Relaxed structures from a DFT study of these cases:
- MoCl5 adsorbed on a full inhibitor layer of butylsilane (bound by SiH3(nBu) + H* → SiC4H11* + H2; 2.7 per nm²) on amorphous Al2O3 with 7.2 OH per nm²
- the reaction O-[C4H11Si]* + MoCl5 → O-MoCl4* + [C4H11Si]Cl at a full inhibitor layer of butylsilane (bound by SiH3(nBu) + H* → SiC4H11* + H2; 2.7 per nm²) on amorphous Al2O3 with 7.2 OH per nm²
- the reaction MoCl5 → MoCl4* + Cl* at a full inhibitor layer of butylsilane (bound by SiH3(nBu) + H* → SiC4H11* + H2; 2.7 per nm²) on amorphous Al2O3 with 7.2 OH per nm²
- the reaction O-H* + MoCl5 → O-MoCl4* + HCl at a full inhibitor layer of butylsilane (bound by SiH3(nBu) + H* → SiC4H11* + H2; 2.7 per nm²) on amorphous Al2O3 with 7.2 OH per nm²
- MoCl5 adsorbed on a full inhibitor layer of butylsilane (bound by SiH3(nBu) + H* → SiC4H11* + H2; 2.7 per nm²), less one molecule per cell, on amorphous Al2O3 with 7.2 OH per nm²
- the reaction MoCl5 → MoCl4* + Cl* at a full inhibitor layer of butylsilane (bound by SiH3(nBu) + H* → SiC4H11* + H2; 2.7 per nm²), less one molecule per cell, on amorphous Al2O3 with 7.2 OH per nm²
- the reaction O-H* + MoCl5 → O-MoCl4* + HCl at a full inhibitor layer of butylsilane (bound by SiH3(nBu) + H* → SiC4H11* + H2; 2.7 per nm²), less one molecule per cell, on amorphous Al2O3 with 7.2 OH per nm²
- the reaction [C4H10Si]H* + MoCl5 → [C4H10Si]MoCl4* + HCl at a full inhibitor layer of butylsilane (bound by SiH3(nBu) + H* → SiC4H11* + H2; 2.7 per nm²), less one molecule per cell, on amorphous Al2O3 with 7.2 OH per nm²

They can include metastable forms and reference structures, such as a clean host or a free molecule. Learned potentials proposed many of the starting structures, and made any amorphous part.

A slab (Al36C12H44O61Si3), relaxed in r2SCAN+rVV10 with the first 52 atoms held:
156
Lattice="10.3634 0 0 -0.0736 10.699 0 0 0 32.5" pbc="T T F"
H 0.559 4.656 6
H 9.607 0.713 6.199
H 5.632 10.403 6.731
O 0.467 5.129 6.829
O 9.748 10.666 6.761
H 9.216 6.821 7.071
O 5.081 10.394 7.52
H 5.85 3.325 7.611
H 1.074 0.032 7.696
O 8.667 6.339 7.703
O 9.895 2.857 7.856
O 7.309 9.059 7.923
O 7.394 1.112 8.008
O 5.21 2.731 8.013
O 2.407 3.369 8.13
Al 9.449 4.684 8.081
Al 1.776 5.05 8.104
O 2.843 6.349 8.106
Al 8.641 10.293 8.097
O 1.708 0.529 8.281
Al 1.059 2.227 8.485
Al 5.694 1.061 8.626
O 7.882 4.029 8.639
O 9.609 8.793 8.656
Al 8.473 2.212 8.85
Al 5.698 9.097 8.78
Al 8.071 7.672 8.858
O 3.776 9.044 9.201
Al 3.864 3.176 9.336
O 0.419 4.942 9.326
O 9.387 0.712 9.424
Al 3.141 7.388 9.432
O 4.031 1.361 9.509
O 6.329 7.542 9.528
Al 2.936 10.63 9.5
O 5.972 10.427 9.972
Al 6.879 4.149 10.114
O 0.801 2.328 10.245
O 5.134 4.168 10.174
Al 10.305 8.272 10.16
O 1.593 7.613 10.329
O 9.011 7.104 10.36
O 7.605 2.534 10.503
O 2.728 4.054 10.619
Al 0.226 0.58 10.739
O 4.096 6.629 10.674
Al 0.954 4.024 10.781
O 1.936 10.629 10.955
O 7.274 5.504 11.122
Al 5.875 6.843 11.183
O 9.971 9.604 11.252
Al 4.009 4.947 11.604
Al 5.879 10.12 11.64
Al 8.89 5.924 11.702
O 10.065 4.551 11.952
Al 8.006 1.815 12.091
Al 1.998 7.279 12.084
O 9.727 1.308 12.207
O 6.375 8.457 12.192
O 4.383 10.544 12.503
O 6.873 0.551 12.584
O 2.479 5.652 12.567
O 5.238 5.972 12.617
O 0.295 7.454 12.686
Al 2.547 10.4 12.689
O 4.498 3.596 12.799
Al 10.098 9.15 12.902
O 2.754 8.536 13.072
O 7.604 3.116 13.173
O 2.3 1.44 13.299
O 8.634 5.938 13.506
O 0.893 10.238 13.535
Al 0.376 1.224 13.723
Al 3.51 2.549 13.788
Al 6.014 3.347 13.805
Al 9.709 4.352 13.828
Al 7.083 8.527 13.869
Al 5.365 0.241 14.034
O 8.832 8.631 13.973
Al 2.264 5.398 14.306
Al 5.157 6.156 14.322
O 0.221 2.888 14.366
O 5.061 1.915 14.498
O 0.561 5.527 14.529
Al 9.972 7.056 14.456
H 1.626 3.342 14.826
O 2.586 3.712 14.786
O 6.52 7.154 14.779
O 6.618 10 14.797
O 6.045 4.728 14.926
O 3.511 6.557 14.857
Al 2.864 8.344 14.937
O 3.868 10.011 14.912
O 9.426 0.841 14.96
Al 7.659 5.635 15.095
O 1.026 8.039 15.22
O 8.647 4.159 15.341
Al 8.032 10.661 15.702
Al 9.249 2.523 15.779
O 8.874 6.756 15.94
H 3.862 10.128 15.876
H 0.935 8.125 16.178
O 7.645 1.604 16.343
H 8.55 7.59 16.329
O 3.108 8.465 16.71
O 8.402 9.454 16.881
H 7.063 1.873 17.054
H 1.171 4.786 17.08
O 10.17 2.612 17.236
H 5.243 7.103 17.179
Si 3.907 7.492 17.74
Si 0.772 3.671 17.99
H 3.165 6.218 17.963
H 0.909 9.652 18.095
H 0.198 0.499 18.354
H 2.037 2.989 18.4
Si 8.836 9.438 18.461
C 0.166 10.164 18.722
H 8.778 8.021 18.932
H 9.527 5.084 19.177
H 4.694 9.28 19.232
H 7.844 10.223 19.258
C 4.242 8.294 19.391
C -0.005 4.447 19.504
H 1.496 6.001 19.637
H 2.7 0.067 19.722
H 6.106 7.244 19.697
H 3.298 8.474 19.919
H 9.921 3.669 20.142
H 1.643 1.369 20.209
C 5.173 7.428 20.244
C 0.624 10.143 20.185
C 1.01 5.274 20.299
C 1.912 0.333 20.435
H 4.72 6.442 20.407
H 0.854 9.114 20.485
H 1.814 4.619 20.657
H 10.174 10.47 20.846
H 10.038 6.743 21.118
H 5.933 9.046 21.432
C 0.416 6.024 21.487
C 5.517 8.045 21.596
H 2.067 7.416 21.671
H 7.439 7.073 21.838
C 2.439 0.23 21.859
H 3.303 0.878 22.016
H 10.231 5.322 22.124
H 2.67 9.905 22.091
H 4.596 8.187 22.171
C 1.482 6.743 22.303
C 6.502 7.196 22.387
H 1.671 0.516 22.582
H 6.096 6.199 22.574
H 2.18 6.029 22.749
H 1.05 7.339 23.109
H 6.739 7.646 23.353

A slab (Al36C12Cl4H43MoO61Si3, net moment 1 μB), relaxed in r2SCAN+rVV10 with the first 52 atoms held:
160
Lattice="10.3634 0 0 -0.0736 10.699 0 0 0 30" pbc="T T F"
H 0.559 4.656 6
H 9.607 0.713 6.199
H 5.632 10.403 6.731
O 0.467 5.129 6.829
O 9.748 10.666 6.761
H 9.216 6.821 7.071
O 5.081 10.394 7.52
H 5.85 3.325 7.611
H 1.074 0.032 7.696
O 8.667 6.339 7.703
O 9.895 2.857 7.856
O 7.309 9.059 7.923
O 7.394 1.112 8.008
O 5.21 2.731 8.013
O 2.407 3.369 8.13
Al 9.449 4.684 8.081
Al 1.776 5.05 8.104
O 2.843 6.349 8.106
Al 8.641 10.293 8.097
O 1.708 0.529 8.281
Al 1.059 2.227 8.485
Al 5.694 1.061 8.626
O 7.882 4.029 8.639
O 9.609 8.793 8.656
Al 8.473 2.212 8.85
Al 5.698 9.097 8.78
Al 8.071 7.672 8.858
O 3.776 9.044 9.201
Al 3.864 3.176 9.336
O 0.419 4.942 9.326
O 9.387 0.712 9.424
Al 3.141 7.388 9.432
O 4.031 1.361 9.509
O 6.329 7.542 9.528
Al 2.936 10.63 9.5
O 5.972 10.427 9.972
Al 6.879 4.149 10.114
O 0.801 2.328 10.245
O 5.134 4.168 10.174
Al 10.305 8.272 10.16
O 1.593 7.613 10.329
O 9.011 7.104 10.36
O 7.605 2.534 10.503
O 2.728 4.054 10.619
Al 0.226 0.58 10.739
O 4.096 6.629 10.674
Al 0.954 4.024 10.781
O 1.936 10.629 10.955
O 7.274 5.504 11.122
Al 5.875 6.843 11.183
O 9.971 9.604 11.252
Al 4.009 4.947 11.604
Al 5.881 10.117 11.644
Al 8.885 5.929 11.707
O 10.064 4.55 11.948
Al 8.006 1.804 12.083
Al 1.997 7.284 12.085
O 9.732 1.312 12.213
O 6.373 8.451 12.2
O 2.465 5.649 12.549
O 4.381 10.537 12.51
O 6.894 0.533 12.574
O 5.236 5.966 12.616
O 0.291 7.449 12.688
Al 2.538 10.392 12.699
O 4.489 3.582 12.776
Al 10.088 9.141 12.902
O 7.608 3.115 13.146
O 2.735 8.545 13.081
O 2.299 1.429 13.309
O 8.638 5.933 13.512
O 0.862 10.24 13.561
Al 0.363 1.222 13.726
Al 3.518 2.538 13.785
Al 6.014 3.348 13.755
Al 9.716 4.357 13.8
Al 7.085 8.521 13.881
O 8.833 8.627 13.983
Al 5.331 0.215 14.06
Al 2.268 5.4 14.287
Al 5.167 6.148 14.327
O 0.254 2.888 14.371
O 5.081 1.909 14.472
O 0.567 5.512 14.537
Al 9.974 7.047 14.463
H 1.663 3.347 14.837
O 2.61 3.721 14.773
O 3.513 6.551 14.818
O 6.529 7.145 14.79
O 6.617 10.006 14.802
O 6.058 4.708 14.887
O 3.855 9.995 14.935
O 9.334 0.918 14.993
Al 2.878 8.331 14.965
Al 7.654 5.609 15.131
O 1.036 8.015 15.238
O 8.665 4.131 15.298
Al 7.989 10.671 15.742
Al 9.367 2.584 15.762
O 8.885 6.728 15.941
H 3.912 10.142 15.899
H 0.973 8.014 16.205
H 8.552 7.535 16.367
O 7.461 1.622 16.509
O 3.158 8.372 16.726
O 8.405 9.498 16.911
H 5.107 6.729 17.036
O 10.094 2.533 17.298
H 0.97 9.833 17.312
Cl 4.401 3.296 17.462
H 1.433 4.399 17.509
Si 3.861 7.256 17.686
Cl 5.162 0.227 17.789
Mo 6.368 2.244 17.793
H 2.946 6.087 17.83
Cl 7.326 4.355 18.015
H 0.389 0.507 18.155
Si 0.773 3.305 18.281
Si 9.199 9.296 18.337
C 0.495 10.131 18.256
H 9.39 7.826 18.522
H 1.835 2.336 18.69
H 6.484 7.388 19.027
H 2.42 10.324 19.199
C 4.401 7.853 19.377
H 4.512 8.941 19.37
H 8.346 9.791 19.448
C 1.451 9.862 19.418
H 1.645 8.786 19.503
H 9.864 4.922 19.633
C -0.027 3.955 19.841
H 5.611 6.11 19.833
C 5.723 7.202 19.796
Cl 6.956 1.81 19.92
H 2.664 4.694 19.858
H 9.517 3.273 20.097
H 3.625 7.63 20.117
H 1.702 6.019 20.473
H 0.734 0.741 20.639
C 2.106 5.035 20.74
H 8.327 7.169 20.782
C 0.944 10.387 20.756
C 0.95 4.08 21.015
H 0.029 9.856 21.044
C 6.255 7.696 21.137
H 6.412 8.779 21.074
H 1.361 3.092 21.258
C 7.55 7 21.533
H 2.969 0.097 21.598
H 7.404 5.92 21.614
H 3.893 5.824 21.7
H 0.416 4.416 21.912
C 3.057 5.159 21.921
H 5.494 7.543 21.911
C 1.986 10.249 21.857
H 2.264 9.203 22.006
H 3.473 4.184 22.188
H 7.927 7.36 22.492
H 2.54 5.551 22.8
H 1.621 10.638 22.809

A slab (Al36C12H44O61Si3), relaxed in r2SCAN+rVV10 with the first 52 atoms held:
156
Lattice="10.3634 0 0 -0.0736 10.699 0 0 0 32.5" pbc="T T F"
H 0.559 4.656 6
H 9.607 0.713 6.199
H 5.632 10.403 6.731
O 0.467 5.129 6.829
O 9.748 10.666 6.761
H 9.216 6.821 7.071
O 5.081 10.394 7.52
H 5.85 3.325 7.611
H 1.074 0.032 7.696
O 8.667 6.339 7.703
O 9.895 2.857 7.856
O 7.309 9.059 7.923
O 7.394 1.112 8.008
O 5.21 2.731 8.013
O 2.407 3.369 8.13
Al 9.449 4.684 8.081
Al 1.776 5.05 8.104
O 2.843 6.349 8.106
Al 8.641 10.293 8.097
O 1.708 0.529 8.281
Al 1.059 2.227 8.485
Al 5.694 1.061 8.626
O 7.882 4.029 8.639
O 9.609 8.793 8.656
Al 8.473 2.212 8.85
Al 5.698 9.097 8.78
Al 8.071 7.672 8.858
O 3.776 9.044 9.201
Al 3.864 3.176 9.336
O 0.419 4.942 9.326
O 9.387 0.712 9.424
Al 3.141 7.388 9.432
O 4.031 1.361 9.509
O 6.329 7.542 9.528
Al 2.936 10.63 9.5
O 5.972 10.427 9.972
Al 6.879 4.149 10.114
O 0.801 2.328 10.245
O 5.134 4.168 10.174
Al 10.305 8.272 10.16
O 1.593 7.613 10.329
O 9.011 7.104 10.36
O 7.605 2.534 10.503
O 2.728 4.054 10.619
Al 0.226 0.58 10.739
O 4.096 6.629 10.674
Al 0.954 4.024 10.781
O 1.936 10.629 10.955
O 7.274 5.504 11.122
Al 5.875 6.843 11.183
O 9.971 9.604 11.252
Al 4.009 4.947 11.604
Al 5.886 10.116 11.64
Al 8.892 5.925 11.699
O 10.07 4.554 11.957
Al 8.006 1.818 12.096
Al 1.99 7.282 12.075
O 9.726 1.313 12.199
O 6.378 8.454 12.206
O 4.383 10.538 12.488
O 6.867 0.558 12.587
O 2.473 5.658 12.558
O 5.232 5.977 12.623
O 0.282 7.441 12.671
Al 2.549 10.406 12.689
O 4.49 3.597 12.799
Al 10.094 9.148 12.906
O 2.738 8.535 13.065
O 7.601 3.123 13.18
O 2.288 1.456 13.257
O 8.627 5.922 13.505
O 0.89 10.241 13.534
Al 0.372 1.224 13.716
Al 3.493 2.549 13.786
Al 6.002 3.336 13.804
Al 9.708 4.349 13.829
Al 7.08 8.524 13.896
Al 5.353 0.238 14.025
O 8.83 8.595 13.975
Al 2.262 5.414 14.289
Al 5.145 6.162 14.329
O 0.215 2.887 14.361
Al 9.952 7.059 14.437
O 5.044 1.91 14.491
O 0.561 5.529 14.554
H 1.623 3.353 14.81
O 2.578 3.733 14.773
O 6.53 7.134 14.792
O 6.601 10 14.803
O 9.371 0.841 14.904
O 6.028 4.718 14.925
O 3.497 6.576 14.867
Al 2.82 8.36 14.93
O 3.827 10.033 14.874
Al 7.639 5.61 15.074
O 0.979 8.051 15.193
O 8.655 4.148 15.367
Al 8.069 0.001 15.723
Al 9.242 2.499 15.762
H 3.733 10.239 15.817
O 8.888 6.688 15.946
H 1.962 1.379 16.141
H 0.832 8.276 16.125
O 7.602 1.667 16.302
H 9.403 6.156 16.565
O 2.983 8.547 16.691
O 8.37 9.626 16.974
H 7.091 1.907 17.076
O 10.235 2.423 17.187
H 5.043 7.15 17.264
Si 1.385 1.917 17.434
H 2.255 3.065 17.825
Si 3.843 7.824 17.855
H 10.231 8.208 17.967
H 2.628 5.712 18.166
Si 8.898 8.833 18.271
H 1.055 10.332 18.257
H 7.781 6.617 18.366
H 6.69 7.95 18.635
H 2.686 0.299 18.652
C 1.611 0.533 18.658
C 2.941 6.521 18.84
H 4.363 8.855 18.805
C 7.678 7.565 18.906
H 2.027 6.936 19.277
H 9.138 9.792 19.389
H 4.856 5.754 19.491
H 3.285 3.901 19.888
C 3.873 5.969 19.929
C 1.142 0.779 20.091
H 0.068 0.997 20.093
H 9.183 5.722 20.297
C 7.752 7.318 20.414
H 1.634 1.67 20.501
H 0.905 9.39 20.546
C 3.369 4.706 20.625
H 1.234 5.103 20.609
H 9.903 7.295 20.577
H 4.043 6.749 20.681
H 6.913 6.687 20.729
C 9.053 6.658 20.855
H 7.634 8.268 20.95
H 2.423 10.109 21.046
C 1.341 10.286 21.003
C 2.031 4.895 21.325
H 4.123 4.386 21.354
H 1.743 4.004 21.887
H 2.073 5.734 22.026
C 9.09 6.382 22.351
C 0.783 10.468 22.407
H 10.061 10.593 22.379
H 8.251 5.747 22.648
H 10.011 5.88 22.646
H 1.278 0.656 22.887
H 9.018 7.313 22.919
H 1.002 9.609 23.044

A slab (Al36C12Cl5H44MoO61Si3, net moment 1 μB), relaxed in r2SCAN+rVV10 with the first 52 atoms held:
162
Lattice="10.3634 0 0 -0.0736 10.699 0 0 0 30" pbc="T T F"
H 0.559 4.656 6
H 9.607 0.713 6.199
H 5.632 10.403 6.731
O 0.467 5.129 6.829
O 9.748 10.666 6.761
H 9.216 6.821 7.071
O 5.081 10.394 7.52
H 5.85 3.325 7.611
H 1.074 0.032 7.696
O 8.667 6.339 7.703
O 9.895 2.857 7.856
O 7.309 9.059 7.923
O 7.394 1.112 8.008
O 5.21 2.731 8.013
O 2.407 3.369 8.13
Al 9.449 4.684 8.081
Al 1.776 5.05 8.104
O 2.843 6.349 8.106
Al 8.641 10.293 8.097
O 1.708 0.529 8.281
Al 1.059 2.227 8.485
Al 5.694 1.061 8.626
O 7.882 4.029 8.639
O 9.609 8.793 8.656
Al 8.473 2.212 8.85
Al 5.698 9.097 8.78
Al 8.071 7.672 8.858
O 3.776 9.044 9.201
Al 3.864 3.176 9.336
O 0.419 4.942 9.326
O 9.387 0.712 9.424
Al 3.141 7.388 9.432
O 4.031 1.361 9.509
O 6.329 7.542 9.528
Al 2.936 10.63 9.5
O 5.972 10.427 9.972
Al 6.879 4.149 10.114
O 0.801 2.328 10.245
O 5.134 4.168 10.174
Al 10.305 8.272 10.16
O 1.593 7.613 10.329
O 9.011 7.104 10.36
O 7.605 2.534 10.503
O 2.728 4.054 10.619
Al 0.226 0.58 10.739
O 4.096 6.629 10.674
Al 0.954 4.024 10.781
O 1.936 10.629 10.955
O 7.274 5.504 11.122
Al 5.875 6.843 11.183
O 9.971 9.604 11.252
Al 4.009 4.947 11.604
Al 5.885 10.101 11.638
Al 8.888 5.941 11.702
O 10.06 4.548 11.958
Al 8 1.8 12.085
Al 1.987 7.268 12.085
O 9.737 1.33 12.212
O 6.38 8.44 12.203
O 4.386 10.532 12.481
O 6.888 0.526 12.58
O 2.477 5.649 12.571
O 5.234 5.969 12.619
O 0.268 7.43 12.663
Al 2.554 10.386 12.694
O 4.501 3.571 12.762
Al 10.089 9.128 12.899
O 2.733 8.529 13.066
O 7.594 3.073 13.198
O 2.279 1.434 13.289
O 8.616 5.949 13.501
O 0.876 10.222 13.541
Al 0.396 1.202 13.705
Al 3.473 2.578 13.789
Al 5.986 3.327 13.792
Al 9.716 4.403 13.804
Al 7.074 8.509 13.895
Al 5.348 0.236 14.026
O 8.825 8.618 13.985
Al 2.281 5.366 14.319
Al 5.133 6.147 14.323
O 0.28 2.903 14.397
O 5.03 1.906 14.482
O 0.565 5.527 14.534
Al 9.962 7.062 14.465
H 1.27 3.253 14.682
O 2.582 3.716 14.764
O 6.501 7.136 14.806
O 6.604 9.988 14.8
O 9.378 0.899 14.915
O 6.031 4.711 14.912
O 3.501 6.573 14.877
Al 2.832 8.337 14.945
O 3.842 10.025 14.86
Al 7.627 5.631 15.094
O 0.996 8.039 15.191
O 8.648 4.15 15.275
Al 9.054 2.506 15.691
Al 7.996 10.675 15.704
H 3.778 10.185 15.815
O 8.871 6.707 15.928
H 0.834 8.259 16.129
O 7.505 1.636 16.256
H 9.345 6.307 16.678
O 3.002 8.594 16.686
H 1.839 1.242 16.787
O 8.464 9.707 17.002
H 7.151 1.774 17.145
H 4.727 2.29 17.296
O 9.821 2.71 17.319
H 2.188 3.605 17.341
H 0.176 8.359 17.616
Si 2.411 2.215 17.759
H 4.71 6.202 18.012
Si 3.733 8.418 18.117
H 5.104 9.032 18.059
H 4.417 0.838 18.246
C 4.189 1.907 18.176
Cl 7.459 4.66 18.214
Si 9.434 9.196 18.193
Cl 0.275 5.43 18.286
H 3.002 6.089 18.367
C 3.915 6.632 18.636
Mo 9.352 3.517 18.825
H 7.876 7.479 18.802
H 10.127 10.345 18.827
H 2.982 9.202 19.139
H 5.629 3.042 19.329
C 8.504 8.14 19.413
Cl 7.992 1.718 19.486
Cl 1.263 2.087 19.532
C 4.625 2.638 19.462
H 3.982 3.506 19.652
H 9.215 7.483 19.93
H 7.036 9.653 19.944
C 4.236 6.426 20.132
H 1.55 7.386 20.067
H 4.99 5.639 20.239
C 7.65 8.891 20.442
H 5.301 0.891 20.501
H 2.567 5.136 20.553
H 4.693 7.329 20.56
C 4.625 1.734 20.688
H 3.631 1.3 20.837
H 6.942 8.193 20.905
Cl 9.614 4.07 21.047
C 3.013 6.049 20.969
C 1.943 7.13 21.053
H 9.206 10.23 21.097
H 2.341 8.045 21.498
C 8.48 9.542 21.542
H 1.1 6.795 21.661
H 6.072 2.89 21.807
C 5.064 2.487 21.935
H 3.345 5.794 21.981
H 9.065 8.764 22.047
H 7.147 0.401 22.073
H 4.393 3.325 22.14
C 7.623 10.289 22.554
H 5.073 1.84 22.814
H 6.893 9.621 23.02
H 8.303 0.029 23.349

A slab (Al36C8Cl4H33MoO61Si2, net moment 1 μB), relaxed in r2SCAN+rVV10 with the first 52 atoms held:
145
Lattice="10.3634 0 0 -0.0736 10.699 0 0 0 30" pbc="T T F"
H 0.559 4.656 6
H 9.607 0.713 6.199
H 5.632 10.403 6.731
O 0.467 5.129 6.829
O 9.748 10.666 6.761
H 9.216 6.821 7.071
O 5.081 10.394 7.52
H 5.85 3.325 7.611
H 1.074 0.032 7.696
O 8.667 6.339 7.703
O 9.895 2.857 7.856
O 7.309 9.059 7.923
O 7.394 1.112 8.008
O 5.21 2.731 8.013
O 2.407 3.369 8.13
Al 9.449 4.684 8.081
Al 1.776 5.05 8.104
O 2.843 6.349 8.106
Al 8.641 10.293 8.097
O 1.708 0.529 8.281
Al 1.059 2.227 8.485
Al 5.694 1.061 8.626
O 7.882 4.029 8.639
O 9.609 8.793 8.656
Al 8.473 2.212 8.85
Al 5.698 9.097 8.78
Al 8.071 7.672 8.858
O 3.776 9.044 9.201
Al 3.864 3.176 9.336
O 0.419 4.942 9.326
O 9.387 0.712 9.424
Al 3.141 7.388 9.432
O 4.031 1.361 9.509
O 6.329 7.542 9.528
Al 2.936 10.63 9.5
O 5.972 10.427 9.972
Al 6.879 4.149 10.114
O 0.801 2.328 10.245
O 5.134 4.168 10.174
Al 10.305 8.272 10.16
O 1.593 7.613 10.329
O 9.011 7.104 10.36
O 7.605 2.534 10.503
O 2.728 4.054 10.619
Al 0.226 0.58 10.739
O 4.096 6.629 10.674
Al 0.954 4.024 10.781
O 1.936 10.629 10.955
O 7.274 5.504 11.122
Al 5.875 6.843 11.183
O 9.971 9.604 11.252
Al 4.009 4.947 11.604
Al 5.877 10.101 11.637
Al 8.888 5.939 11.71
O 10.074 4.563 11.962
Al 7.995 1.793 12.086
Al 1.993 7.279 12.082
O 9.723 1.312 12.194
O 6.372 8.44 12.199
O 4.376 10.542 12.479
O 6.873 0.525 12.582
O 2.478 5.65 12.568
O 5.235 5.971 12.614
O 0.286 7.445 12.676
Al 2.547 10.392 12.696
O 4.485 3.601 12.803
Al 10.092 9.144 12.903
O 2.747 8.529 13.068
O 7.597 3.045 13.228
O 2.266 1.459 13.28
O 8.634 5.957 13.51
O 0.886 10.239 13.53
Al 0.369 1.219 13.7
Al 3.489 2.548 13.776
Al 5.995 3.324 13.824
Al 9.741 4.406 13.828
Al 7.079 8.506 13.886
Al 5.343 0.229 14.025
O 8.826 8.623 13.976
Al 2.282 5.415 14.307
Al 5.152 6.15 14.317
O 0.16 2.875 14.377
O 5.021 1.901 14.48
Al 9.968 7.078 14.465
O 0.585 5.541 14.559
O 2.588 3.721 14.806
O 6.508 7.14 14.804
O 6.578 9.967 14.794
O 9.366 0.81 14.903
H 1.652 3.358 14.898
O 6.033 4.718 14.918
O 3.516 6.568 14.87
Al 2.846 8.35 14.949
O 3.815 10.052 14.859
Al 7.636 5.65 15.134
O 1.011 8.057 15.202
O 8.649 4.19 15.307
Al 9.043 2.493 15.524
Al 7.953 10.679 15.705
H 3.766 10.192 15.82
O 8.883 6.761 15.923
O 7.452 1.681 16.091
H 0.847 8.289 16.136
H 9.323 6.402 16.712
O 3.065 8.572 16.682
H 6.994 1.918 16.909
O 8.352 9.775 17.071
O 9.764 2.609 17.26
H 4.53 5.908 17.639
H 0.154 8.561 17.668
H 5.237 8.667 18.02
Cl 7.327 4.887 18.09
Si 3.818 8.186 18.067
H 2.864 5.915 18.168
Si 9.397 9.384 18.246
Cl 0.089 5.45 18.373
C 3.851 6.344 18.383
Mo 9.148 3.515 18.594
H 10.052 10.612 18.779
H 8.06 7.554 19.018
H 3.154 8.906 19.186
Cl 7.504 2.015 19.306
C 8.569 8.361 19.56
H 4.971 5.088 19.75
C 4.299 5.948 19.807
H 6.893 9.71 19.854
H 1.732 7.136 20.139
H 9.34 7.873 20.169
H 2.577 4.764 20.285
H 4.89 6.755 20.265
Cl 10.249 3.104 20.529
C 7.576 9.105 20.463
C 3.141 5.588 20.737
H 8.94 0.048 20.995
C 2.191 6.738 21.045
H 6.942 8.378 20.984
H 2.716 7.561 21.536
C 8.254 9.993 21.5
H 3.553 5.201 21.674
H 1.384 6.41 21.703
H 6.641 0.607 21.853
H 8.947 9.382 22.09
C 7.256 10.678 22.422
H 6.661 9.943 22.969
H 7.831 0.615 23.154

A molecule (C4ClH11Si), relaxed in r2SCAN+rVV10:
17
C4ClH11Si
Si -1.793 -0.508 -1.527
H -2.283 -0.844 -2.884
H -2.389 0.777 -1.088
C 1.089 0.707 2.105
C 0.383 -0.1 1.025
C 0.692 0.414 -0.376
C 0.071 -0.424 -1.501
H 0.791 1.757 2.065
H 2.173 0.667 1.978
H 0.856 0.333 3.102
H -0.698 -0.077 1.197
H 0.674 -1.154 1.095
H 1.778 0.445 -0.511
H 0.346 1.45 -0.46
H 0.367 -0.017 -2.475
H 0.459 -1.448 -1.474
Cl -2.516 -1.979 -0.27
